Relaxed structures: amorphous SiO2/HfO2 with an oxide layer of 50% Dy and 50% Zr

Each slab has the added oxide between SiO2 below and HfO2 above. Learned potentials melted, quenched and relaxed it. DFT then relaxed only its middle, for up to 12 steps.

A slab (Dy4Hf24O110Si24Zr4), relaxed in r2SCAN:
166
Lattice="10.5 0 0 0 10.5 0 0 0 29" pbc="T T F"
O 7.487 4.775 5.053
O 4.785 4.361 5.163
O 6.222 2.207 5.326
O 2.153 3.563 5.522
O 9.976 4.324 5.487
O 9.567 6.902 5.519
Si 6.265 3.812 5.612
O 1.538 8.068 5.739
O 0.274 1.742 5.812
Si 8.825 5.439 5.816
O 9.984 9.557 5.907
O 6.051 10.086 5.886
O 8.296 1.01 5.979
Si 3.409 4.463 6.045
Si 0.625 3.317 6.057
O 2.889 5.972 6.067
O 4.306 8.141 6.143
Si 6.728 1.001 6.309
Si 10.488 8.053 6.256
Si 9.77 0.587 6.4
Si 2.859 7.511 6.507
Si 5.507 8.925 6.889
O 6.395 3.799 7.232
O 8.242 5.737 7.303
O 6.797 7.999 7.327
O 0.604 3.731 7.611
O 3.838 4.085 7.58
O 6.477 1.127 7.937
O 0.049 7.833 7.908
O 9.853 0.628 8.007
Si 7.15 6.618 8.12
O 2.609 7.785 8.091
Si 5.287 4.387 8.242
O 4.895 9.647 8.207
O 5.663 5.964 8.308
Si 1.274 8.246 8.884
Si 5.639 0.304 9.077
Si 0.61 3.408 9.184
O 1.27 9.831 9.223
Si 0.305 0.613 9.299
O 1.289 1.922 9.351
O 5.639 3.562 9.582
O 7.782 6.729 9.61
O 4.557 1.175 9.941
O 9.647 3.257 9.856
O 1.292 4.582 10.047
O 6.626 10.122 10.155
O 1.12 7.522 10.29
O 9.754 0.727 10.527
O 3.336 3.461 10.831
Si 6.407 3.512 11.002
Si 9.262 2.207 11.06
O 7.66 2.52 11.098
Si 7.196 6.525 11.104
Si 4.066 2.089 11.192
Si 2.279 4.561 11.329
O 6.482 5.083 11.341
O 6.218 7.779 11.384
O 2.92 6.048 11.466
Si 6.737 9.343 11.583
Si 1.921 7.323 11.678
O 5.392 2.701 12.051
O 2.756 8.649 12.064
O 8.223 9.32 12.131
O 3.147 1.258 12.201
O 8.385 6.387 12.226
O 9.955 2.344 12.485
O 0.736 6.974 12.73
O 5.707 10.011 12.673
O 1.664 4.197 12.793
Zr 3.739 9.965 13.138
Dy 9.458 8.219 13.433
Si 7.973 5.608 13.695
Dy 1.112 2.215 13.779
O 7.714 4.041 13.778
O 6.598 6.407 14.023
O 2.352 0.389 14.425
Zr 0.912 5.634 14.412
O 2.753 6.506 14.425
Dy 6.194 2.704 14.461
O 9.315 6.146 14.474
O 4.176 8.577 14.692
O 4.777 0.829 14.882
Zr 4.794 6.502 14.904
O 0.731 8.818 14.855
O 8.51 9.322 15.135
O 0.73 3.814 15.241
O 4.85 4.303 15.165
Dy 6.273 9.694 15.606
Si 3.32 0.804 15.705
O 0.061 1.235 15.824
Hf 2.314 8.2 15.925
O 7.157 1.505 16.073
O 2.932 2.337 16.105
Hf 10.103 9.861 16.241
O 0.986 6.567 16.291
O 6.026 7.569 16.32
O 3.794 6.3 16.735
O 3.216 10.046 16.694
Hf 3.763 4.134 16.905
Zr 0.352 2.832 17.11
O 1.066 8.979 17.468
O 9.637 4.515 17.713
O 5.919 10.298 17.712
O 1.883 4.466 17.764
O 5.549 4.82 17.831
O 8.809 9.958 17.825
Hf 7.527 1.073 17.989
Hf 5.483 6.859 18.041
Hf 0.431 6.146 18.192
O 9.247 2.154 18.309
O 3.965 2.91 18.571
O 1.298 2.094 18.709
O 9.377 7.2 18.718
O 4.121 8.124 18.718
O 6.757 7.928 19.191
O 6.969 2.518 19.264
O 1.685 7.125 19.348
Hf 8.832 3.804 19.442
Hf 1.972 9.027 19.399
Hf 8.801 8.85 19.535
Hf 5.398 9.504 19.489
Hf 2.165 3.578 19.596
Hf 5.496 3.817 19.588
O 0.263 4.676 19.976
O 7.236 4.962 19.995
O 0.164 9.765 20.001
O 7.287 10.348 20.006
O 3.76 4.897 20.096
O 3.595 10.26 20.057
O 1.963 3.704 21.671
O 5.465 3.701 21.669
O 8.96 3.703 21.668
O 1.967 8.954 21.675
O 5.46 8.952 21.668
O 8.962 8.952 21.671
O 1.962 0.982 21.867
O 5.461 0.981 21.867
O 8.962 0.979 21.865
O 1.963 6.232 21.865
O 5.463 6.23 21.863
O 8.963 6.231 21.865
Hf 0.212 5.119 22.152
Hf 3.712 5.118 22.151
Hf 7.212 5.118 22.152
Hf 0.212 10.369 22.156
Hf 3.711 10.367 22.156
Hf 7.21 10.368 22.153
Hf 1.962 2.455 23.255
Hf 5.462 2.455 23.256
Hf 8.961 2.455 23.253
Hf 1.964 7.703 23.257
Hf 5.463 7.704 23.253
Hf 8.963 7.704 23.256
O 3.713 3.75 23.627
O 0.209 3.751 23.626
O 7.212 3.752 23.629
O 0.211 9 23.631
O 3.716 8.999 23.633
O 7.21 9.001 23.628
O 0.211 1.31 23.68
O 3.71 1.308 23.682
O 7.212 1.309 23.678
O 0.213 6.558 23.679
O 3.714 6.557 23.678
O 7.213 6.559 23.677

A slab (Dy4Hf24O110Si24Zr4), relaxed in r2SCAN:
166
Lattice="10.5 0 0 0 10.5 0 0 0 29" pbc="T T F"
O 8.751 1.072 5.142
O 0.899 1.515 5.258
O 9.747 3.645 5.349
O 7.981 8.925 5.419
O 6.188 0.344 5.62
O 9.071 6.394 5.626
O 3.649 1.097 5.674
Si 9.928 2.061 5.729
Si 7.746 10.481 5.859
O 7.373 4.471 5.998
Si 8.949 4.845 6.131
Si 2.13 1.106 6.257
Si 8.864 7.868 6.301
O 10.311 8.581 6.38
Si 5.07 1.144 6.472
O 5.533 2.681 6.638
O 1.906 10.106 6.834
Si 6.373 3.944 7.149
O 9.815 1.931 7.358
O 2.064 2.247 7.39
O 8.029 0.079 7.465
O 5.334 5.141 7.49
Si 0.784 9.171 7.517
O 9.45 4.824 7.688
O 8.181 7.773 7.786
O 4.922 0.519 7.972
O 1.421 7.861 8.202
Si 9.256 0.728 8.297
O 7.304 3.575 8.442
O 10.433 10.126 8.529
O 3.167 4.187 8.639
Si 4.35 5.271 8.758
O 3.718 6.763 8.838
Si 2.384 2.801 8.854
Si 8.456 4.617 8.958
O 7.598 5.895 9.371
Si 2.153 7.039 9.362
Si 7.868 7.492 9.367
Si 4.54 0.672 9.512
O 1.217 5.724 9.538
O 3.274 1.663 9.642
O 8.972 1.46 9.673
O 6.398 8.13 9.693
O 1.177 3.129 9.859
O 9.445 4.296 10.188
O 4.931 4.98 10.24
O 4.401 9.721 10.2
O 5.817 1.287 10.301
Si 0.539 4.525 10.373
O 8.919 7.897 10.495
O 2.121 7.803 10.79
Si 5.467 8.678 10.864
Si 9.021 1.612 11.263
O 7.692 2.528 11.606
Si 6.221 1.944 11.683
O 4.546 7.598 11.653
Si 5.158 4.763 11.789
O 8.825 0.16 11.921
O 0.796 4.905 11.93
O 6.457 9.278 12.033
O 5.179 3.119 12.069
O 6.667 5.235 12.067
Si 3.027 8.05 12.121
O 10.165 2.196 12.239
Dy 9.086 8.499 12.578
O 2.999 9.577 12.635
O 4.202 5.058 13.046
O 6.057 1.111 13.109
O 8.941 4.695 13.209
Si 10.485 5.212 13.278
Si 7.525 5.431 13.406
O 2.536 7.185 13.393
Si 6.533 10.055 13.464
O 0.175 9.655 13.591
O 7.533 7.052 13.684
Zr 9.694 0.991 13.848
O 10.272 6.749 13.799
O 7.996 9.931 14.118
Zr 1.997 10.027 14.32
Dy 5.245 3.211 14.444
O 0.795 4.648 14.591
O 5.509 9.482 14.569
O 1.057 1.316 14.723
O 6.762 4.874 14.741
Hf 3.129 5.768 14.681
O 8.787 2.062 15.234
O 3.509 0.687 15.343
O 3.442 3.842 15.427
O 4.716 6.645 15.441
Zr 6.601 7.13 15.548
Zr 10.495 6.1 15.921
O 1.64 9.075 16.031
O 5.693 2.074 16.173
O 1.925 6.464 16.204
O 8.742 7.176 16.19
Dy 2.222 2.214 16.346
Hf 5.153 10.498 16.3
O 6.353 8.692 16.816
Dy 9.044 2.635 17.193
O 10.058 4.653 17.373
Hf 2.143 8.097 17.587
O 3.947 9.354 17.588
O 0.372 1.593 17.732
O 6.677 0.616 17.809
O 6.797 6.363 17.75
O 3.783 1.49 17.918
O 0.23 7.115 17.995
O 3.688 6.823 18.143
Hf 8.715 7.734 18.124
Hf 5.626 2.419 18.203
O 7.418 3.489 18.48
Hf 5.376 7.975 18.486
O 9.323 9.579 18.537
O 1.911 4.287 18.89
O 5.03 4.182 19.008
O 1.762 9.504 19.042
Hf 0.2 0.411 19.321
Hf 0.335 5.45 19.265
O 7.269 8.402 19.32
Hf 3.506 0.138 19.419
Hf 6.904 5.203 19.375
Hf 3.466 5.362 19.493
Hf 7.239 10.381 19.55
O 8.823 6.183 19.668
O 5.158 9.447 19.802
O 8.842 1.239 19.923
O 1.917 1.333 20.035
O 5.486 1.416 19.963
O 5.367 6.497 20.017
O 1.815 6.608 19.996
O 0.095 0.115 21.599
O 3.596 0.11 21.597
O 7.1 0.108 21.598
O 0.102 5.365 21.604
O 3.594 5.358 21.601
O 7.095 5.359 21.599
O 0.097 2.643 21.79
O 3.597 2.636 21.794
O 7.099 2.635 21.793
O 0.099 7.891 21.793
O 3.597 7.884 21.796
O 7.099 7.885 21.794
Hf 1.845 1.524 22.079
Hf 5.347 1.522 22.081
Hf 8.849 1.523 22.083
Hf 1.847 6.772 22.088
Hf 5.347 6.771 22.085
Hf 8.849 6.774 22.084
Hf 0.098 4.109 23.185
Hf 3.596 4.107 23.185
Hf 7.098 4.107 23.183
Hf 0.098 9.361 23.183
Hf 3.598 9.358 23.181
Hf 7.099 9.358 23.182
O 1.846 0.153 23.552
O 5.347 0.151 23.554
O 8.846 0.151 23.558
O 1.845 2.959 23.609
O 5.348 2.959 23.607
O 8.849 2.959 23.611
O 1.848 5.402 23.564
O 5.346 5.4 23.557
O 8.845 5.401 23.555
O 1.848 8.212 23.612
O 5.348 8.21 23.608
O 8.849 8.21 23.61

A slab (Dy4Hf24O110Si24Zr4), relaxed in r2SCAN:
166
Lattice="10.5 0 0 0 10.5 0 0 0 30" pbc="T T F"
O 8.5 3.417 5.381
O 6.526 1.433 5.899
Si 7.221 2.867 6.3
O 3.839 0.305 6.469
O 5.876 3.805 6.513
Si 9.366 3.855 6.77
Si 5.399 0.698 6.865
O 9.153 5.465 6.923
O 0.466 3.497 6.99
O 6.089 9.77 7.133
O 1.533 9.385 7.32
Si 2.679 0.043 7.617
O 3.312 3.668 7.613
O 8.234 2.994 7.653
O 7.688 7.738 7.711
O 1.906 1.447 7.848
Si 4.943 3.433 7.824
Si 1.785 3.06 7.915
Si 8.811 6.591 8.043
O 5.182 1.82 8.056
O 10.291 7.312 8.236
Si 6.584 8.789 8.3
Si 1.046 8.331 8.499
O 2.461 7.602 8.942
O 5.242 8.067 8.923
O 5.672 4.279 9.004
O 3.459 9.999 8.963
O 8.081 5.749 9.241
O 7.314 9.8 9.349
O 1.367 3.552 9.412
Si 3.756 8.474 9.494
O 0.505 9.265 9.713
Si 7.128 4.536 9.828
O 7.953 3.151 10.132
O 9.766 1.111 10.354
Si 0.367 10.472 10.771
Si 6.774 9.882 10.94
O 1.8 0.694 11.049
Si 9.118 2.469 11.016
Si 1.265 3.966 10.963
O 5.764 0.685 11.093
O 3.698 8.203 11.068
O 6.822 5.115 11.297
O 10.284 3.504 11.361
O 1.35 5.465 11.544
O 6.177 8.46 11.474
O 2.47 3.152 11.671
O 7.924 10.165 12.037
O 5.249 3.239 12.082
Si 2.322 1.658 12.243
Si 4.837 7.787 12.154
O 10.462 9.821 12.184
Si 5.287 1.644 12.338
O 4.879 6.172 12.424
O 8.522 2.137 12.486
Si 5.8 4.778 12.498
O 3.79 1.162 12.775
O 1.224 7.612 12.907
Si 1.086 5.992 13.076
Si 7.968 0.808 13.173
O 1.258 1.717 13.443
Si 0.326 8.845 13.393
O 4.441 8.597 13.489
O 6.354 1.2 13.562
O 10.137 5.678 13.736
O 6.364 4.575 13.969
O 2.246 5.498 14.099
O 9.448 8.393 14.147
O 1.188 9.643 14.543
O 8.603 0.462 14.601
Zr 3.363 9.331 14.969
Hf 8.976 6.516 15.163
Hf 1.139 1.692 15.379
O 7.052 6.851 15.496
O 3.017 0.86 15.675
Dy 6.635 0.874 15.923
O 3.28 7.652 15.934
O 10.306 2.977 15.997
O 2.51 3.22 16.049
Zr 2.685 5.599 16.019
Dy 6.354 4.398 16.075
Zr 9.647 9.476 16.054
O 5.024 9.807 16.06
O 5.09 2.514 16.162
O 9.846 7.601 16.495
Si 3.599 2.122 16.577
O 8.539 4.987 16.573
O 7.798 2.608 16.659
O 0.59 0.268 16.787
Dy 5.662 7.81 16.771
O 7.875 9.825 16.846
Si 9.129 3.478 16.924
O 4.614 5.495 16.869
O 1.066 5.512 16.991
O 3.355 1.65 18.132
O 9.502 3.787 18.515
O 6.171 1.272 18.591
O 6.378 6.617 18.606
O 6.316 4.099 18.706
O 2.86 6.7 18.681
O 5.955 9.145 18.685
O 9.897 9.161 18.689
O 9.785 1.267 18.803
O 2.837 4.182 18.799
O 2.777 9.55 18.759
Hf 0.895 0.023 18.901
O 9.783 6.354 18.945
Dy 7.999 0.047 18.975
Hf 1.163 5.503 19.001
Hf 4.547 0.123 19.075
Zr 4.549 5.396 19.051
Hf 8.023 5.398 19.126
O 1.262 1.571 20.211
Hf 6.281 2.677 20.203
Hf 2.797 8.07 20.242
Hf 9.775 2.639 20.257
Hf 2.831 2.798 20.255
Hf 9.796 7.908 20.296
Hf 6.283 7.957 20.312
O 4.478 1.57 20.503
O 7.977 1.658 20.54
O 1.123 6.901 20.514
O 4.562 6.854 20.5
O 0.944 4.097 20.614
O 7.972 6.8 20.574
O 4.584 4.107 20.706
O 8.092 4.136 20.697
O 8.002 9.272 20.719
O 0.997 9.389 20.697
O 4.518 9.396 20.75
O 2.777 2.967 22.384
O 6.273 2.971 22.386
O 9.779 2.975 22.382
O 2.778 8.219 22.375
O 6.278 8.223 22.379
O 9.778 8.225 22.383
O 2.779 0.246 22.577
O 6.28 0.25 22.572
O 9.779 0.251 22.569
O 2.777 5.493 22.571
O 6.279 5.498 22.574
O 9.777 5.502 22.58
Hf 1.025 4.383 22.866
Hf 4.528 4.378 22.865
Hf 8.029 4.385 22.867
Hf 1.028 9.633 22.861
Hf 4.53 9.632 22.861
Hf 8.029 9.634 22.862
Hf 2.779 1.716 23.968
Hf 6.279 1.716 23.967
Hf 9.78 1.718 23.964
Hf 2.779 6.966 23.959
Hf 6.279 6.969 23.962
Hf 9.779 6.972 23.968
O 1.024 3.01 24.34
O 4.524 3.011 24.344
O 8.03 3.01 24.337
O 1.03 8.262 24.334
O 4.527 8.261 24.333
O 8.028 8.263 24.335
O 1.027 0.568 24.39
O 4.531 0.569 24.389
O 8.029 0.568 24.39
O 1.03 5.821 24.391
O 4.528 5.82 24.385
O 8.026 5.822 24.396

A slab (Dy4Hf24O110Si24Zr4), relaxed in r2SCAN:
166
Lattice="10.5 0 0 0 10.5 0 0 0 29" pbc="T T F"
O 1.021 2.878 5.289
O 8.848 3.365 5.269
O 9.662 0.844 5.42
O 8.934 8.699 5.417
O 3.728 3.622 5.455
O 1.872 5.429 5.476
O 8.555 5.945 5.499
O 5.6 1.878 5.757
Si 10.038 2.383 5.809
O 6.349 4.383 5.751
Si 2.183 3.877 5.885
Si 7.954 4.515 6.015
O 3.03 7.819 6.103
Si 5.149 3.364 6.203
Si 9.135 7.288 6.218
Si 8.817 10.15 6.152
O 4.617 9.996 6.272
O 7.244 10.468 6.268
Si 1.817 6.752 6.431
O 0.26 7.228 6.396
Si 5.798 0.552 6.648
Si 4.233 8.568 6.938
O 5.679 7.827 7.133
O 10.024 2.492 7.437
O 2.139 3.711 7.506
O 8.171 4.303 7.631
O 8.223 7.359 7.577
O 9.385 9.998 7.653
O 4.959 3.397 7.831
O 2.187 6.271 7.943
O 5.723 0.973 8.23
Si 6.803 7.678 8.302
Si 9.48 3.697 8.379
O 1.15 9.013 8.45
O 0.044 4.913 8.482
Si 1.66 4.864 8.538
O 3.749 8.803 8.452
Si 10.202 9.527 8.934
Si 5.366 2.397 8.994
O 6.502 6.153 9.089
O 2.703 0.425 9.223
Si 2.502 9.312 9.31
O 6.79 8.811 9.388
O 6.494 3.363 9.738
O 9.466 2.951 9.813
O 10.389 0.381 9.87
Si 7.005 4.88 9.892
O 9.31 8.599 9.91
O 4.165 2.365 10.041
O 2.235 4.889 10.04
Si 2.883 1.462 10.414
Si 10.382 1.805 10.6
O 1.474 2.24 10.613
Si 7.851 8.99 10.655
O 2.321 8.761 10.773
O 8.064 4.95 11.024
O 7.631 10.462 11.203
Si 2.103 5.002 11.649
O 7.579 7.815 11.743
O 3.351 0.71 11.765
O 9.737 1.925 12.086
O 3.424 4.203 12.239
O 0.736 4.305 12.162
O 1.926 6.409 12.481
Zr 9.223 4.026 12.622
Dy 1.281 8.868 12.617
O 9.687 9.337 12.703
Dy 8.125 0.641 13.204
O 9.415 5.905 13.29
Si 3.205 0.676 13.353
O 7.598 3.1 13.509
Zr 8.6 7.891 13.457
O 1.67 0.335 13.722
Si 3.71 3.814 13.795
O 3.585 2.155 13.991
O 4.235 10.172 14.093
O 5.233 4.153 14.235
Zr 0.881 5.538 14.189
O 0.527 7.768 14.337
O 7.444 9.278 14.334
O 10.304 3.757 14.479
O 2.558 4.488 14.68
Si 6.545 3.304 14.755
O 9.165 0.754 15.144
O 6.07 1.818 15.152
Dy 0.489 1.84 15.326
O 3.312 7.111 15.531
O 8.986 7.264 15.626
Zr 4.79 8.439 15.603
Si 0.054 7.682 15.891
Hf 4.335 1.018 15.965
O 7.25 4.022 16.046
O 6.32 7.209 15.996
O 0.877 6.32 16.263
O 3.127 9.919 16.376
O 2.491 2.115 16.476
O 5.697 10.036 16.482
Dy 7.922 9.986 16.474
O 0.088 8.929 16.882
Hf 7.774 6.521 17.145
Hf 2.827 6.39 17.324
O 10.016 2.125 17.377
Hf 8.179 3.081 17.647
O 4.142 4.766 17.627
O 4.303 7.983 17.707
O 7.446 1.238 17.825
O 9.069 4.967 17.77
O 4.484 1.563 17.901
O 8.405 8.198 17.991
Hf 2.878 3.129 18.16
O 1.681 4.869 18.175
Hf 2.776 9.439 18.241
O 1.749 7.724 18.502
O 6.567 6.425 18.814
O 1.164 10.307 18.912
O 6.662 3.334 19.014
Hf 10.227 8.485 19
Hf 5.923 1.287 19.237
Hf 10.459 1.351 19.235
Hf 10.498 4.735 19.231
Hf 5.299 4.869 19.309
Hf 5.555 8.233 19.339
O 1.369 2.756 19.409
O 6.543 9.901 19.366
O 9.252 3.09 19.679
O 9.812 6.584 19.709
O 4.03 9.851 19.714
O 9.323 10.14 19.733
O 4.133 3.172 19.795
O 4.157 6.53 19.808
O 0.053 1.313 21.368
O 5.306 1.316 21.388
O 0.053 4.808 21.372
O 5.304 4.815 21.387
O 0.054 8.314 21.37
O 5.306 8.31 21.386
O 2.778 1.312 21.575
O 8.024 1.309 21.572
O 2.779 4.809 21.578
O 8.024 4.811 21.565
O 2.78 8.314 21.577
O 8.025 8.309 21.562
Hf 9.142 3.061 21.85
Hf 9.144 6.56 21.85
Hf 9.142 10.06 21.849
Hf 3.896 3.06 21.873
Hf 3.897 6.562 21.87
Hf 3.894 10.063 21.869
Hf 1.301 1.31 22.958
Hf 6.561 1.308 22.969
Hf 1.305 4.807 22.96
Hf 6.561 4.81 22.966
Hf 1.305 8.311 22.957
Hf 6.562 8.307 22.965
O 0.011 3.059 23.325
O 5.266 3.064 23.346
O 0.012 6.561 23.324
O 5.265 6.561 23.346
O 0.009 10.066 23.323
O 5.265 10.063 23.341
O 2.453 3.057 23.394
O 7.709 3.061 23.383
O 2.451 6.56 23.387
O 7.71 6.56 23.381
O 2.45 10.06 23.39
O 7.708 10.054 23.383

A slab (Dy4Hf24O110Si24Zr4), relaxed in r2SCAN:
166
Lattice="10.5 0 0 0 10.5 0 0 0 29" pbc="T T F"
O 0.058 4.29 5.102
O 0.013 8.662 5.094
O 9.067 2.102 5.211
O 8.322 10.027 5.173
O 1.52 6.485 5.345
O 8.272 7.332 5.368
O 2.578 8.879 5.434
O 6.614 1.457 5.492
O 2.605 4.09 5.467
O 8.034 4.657 5.564
Si 9.034 8.709 5.744
Si 8.101 0.973 5.847
Si 9.26 3.594 5.771
Si 1.323 4.971 5.842
Si 1.286 8.006 5.822
O 4.821 10.1 5.857
O 4.25 2.17 5.951
O 4.728 7.453 5.988
Si 5.319 1.043 6.347
O 4.949 4.838 6.29
Si 3.943 8.838 6.284
Si 3.852 3.66 6.38
Si 8.076 6.075 6.371
Si 5.199 6.271 6.994
O 6.773 6.34 7.255
O 9.481 3.463 7.388
O 1.049 8.034 7.435
O 9.126 8.83 7.368
O 8.233 0.871 7.47
O 1.112 4.947 7.47
O 9.29 6.03 7.453
O 5.707 0.946 7.938
O 3.523 3.583 7.94
O 3.565 8.89 7.863
Si 10.117 4.784 8.092
O 4.507 6.543 8.442
Si 10.39 8.672 8.371
Si 7.152 0.854 8.689
O 1.491 1.993 8.716
O 0.684 10.071 8.719
Si 3.803 7.831 9.067
Si 2.625 3.136 9.16
O 7.175 2.212 9.569
Si 0.837 0.841 9.661
O 9.964 4.751 9.725
O 10.119 7.962 9.749
O 7.586 10.19 9.741
O 2.517 7.173 9.824
O 2.102 4.465 9.935
O 3.648 2.337 10.097
O 4.695 8.487 10.221
O 9.887 0.891 10.41
Si 2.476 5.81 10.765
O 1.895 0.58 10.898
Si 8.586 0.078 10.991
Si 7.167 2.525 11.152
Si 3.334 1.354 11.317
O 8.117 3.798 11.328
Si 9.611 4.366 11.287
O 4.478 0.242 11.433
Dy 0.665 8.525 11.494
O 3.711 5.446 11.72
O 1.274 6.354 11.736
Si 4.389 9.139 11.672
O 5.762 2.84 11.802
O 0.15 3.183 11.796
O 7.791 1.187 11.921
O 8.956 9.332 11.928
O 2.85 8.833 12.181
O 3.28 2.265 12.639
O 9.588 5.405 12.579
O 5.388 8.688 12.818
Zr 4.83 4.206 12.876
O 6.327 5.256 13.204
Si 0.275 2.703 13.364
Dy 7.353 8.914 13.621
O 1.035 1.333 13.714
Zr 0.934 5.752 13.697
O 0.515 8.363 13.839
O 1.338 3.802 14.042
O 9.341 2.826 14.109
Dy 2.833 8.887 14.357
Dy 8.082 5.096 14.46
Hf 2.786 1.959 14.611
O 2.584 6.562 14.561
O 9.179 10.266 14.598
O 6.576 0.111 14.812
O 3.772 0.278 14.848
O 4.116 3.508 14.805
O 7.482 7.235 14.937
Hf 8.027 1.505 15.028
O 6.924 3.224 15.084
Si 10.328 9.249 15.075
O 10.26 5.831 15.233
O 4.543 8.24 15.694
O 1.165 9.934 15.766
O 5.461 5.583 15.953
Hf 3.696 6.472 16.211
O 9.738 8.294 16.241
Hf 5.246 10.181 16.346
Zr 5.467 3.455 16.436
O 2.149 2.05 16.622
Hf 6.7 6.969 16.803
O 5.224 1.579 16.907
O 8.207 1.713 16.913
O 8.109 5.479 16.939
Hf 0.251 6.758 16.987
O 2.099 7.478 17.25
O 6.825 8.975 17.207
O 3.141 4.787 17.291
O 3.515 9.938 17.576
Zr 1.33 0.273 17.652
Hf 1.598 3.542 17.881
O 0.112 4.848 17.895
O 4.673 6.956 18.123
O 9.826 10.189 18.181
O 0.321 2.019 18.361
O 5.625 4.144 18.362
Hf 8.858 1.425 18.745
O 9.905 7.209 18.709
Hf 8.42 8.76 18.805
Hf 8.753 5.401 18.917
O 7.395 6.951 18.855
Hf 3.271 8.445 18.915
Hf 4.218 5.171 19.17
O 7.396 10.395 19.317
O 1.744 9.795 19.362
O 2.774 3.632 19.515
O 8.036 3.545 19.636
O 2.796 6.604 19.851
O 8.809 1.142 20.712
O 3.835 9.175 20.719
O 0.927 1.514 20.851
O 0.59 4.824 20.913
O 8.803 5.866 20.979
O 8.975 8.697 21.035
O 5.386 5.08 21.096
O 6.29 8.454 21.177
Hf 1.893 3.249 21.341
Hf 6.878 3.562 21.362
Hf 7.32 10.3 21.444
Hf 2.179 10.404 21.377
O 6.183 1.64 21.517
Hf 1.785 6.511 21.598
O 1.327 8.48 21.713
O 3.206 1.8 21.868
Hf 7.457 6.984 22.124
Hf 9.877 1.485 22.287
O 2.821 4.706 22.347
O 8.511 2.98 22.409
Hf 9.666 4.793 22.504
Hf 4.665 8.62 22.58
Hf 10.05 8.764 22.745
O 7.388 5.056 22.811
O 3.369 7.034 22.806
O 0.698 0.036 22.897
Hf 4.792 1.39 22.95
O 0.473 3.174 22.93
Hf 4.676 5.293 22.91
O 0.249 6.453 22.99
O 8.7 10.442 22.952
O 3.47 10.182 23.11
O 5.984 10.201 23.07
O 5.754 7.006 23.343
O 5.123 3.341 23.425
O 8.516 7.742 23.517
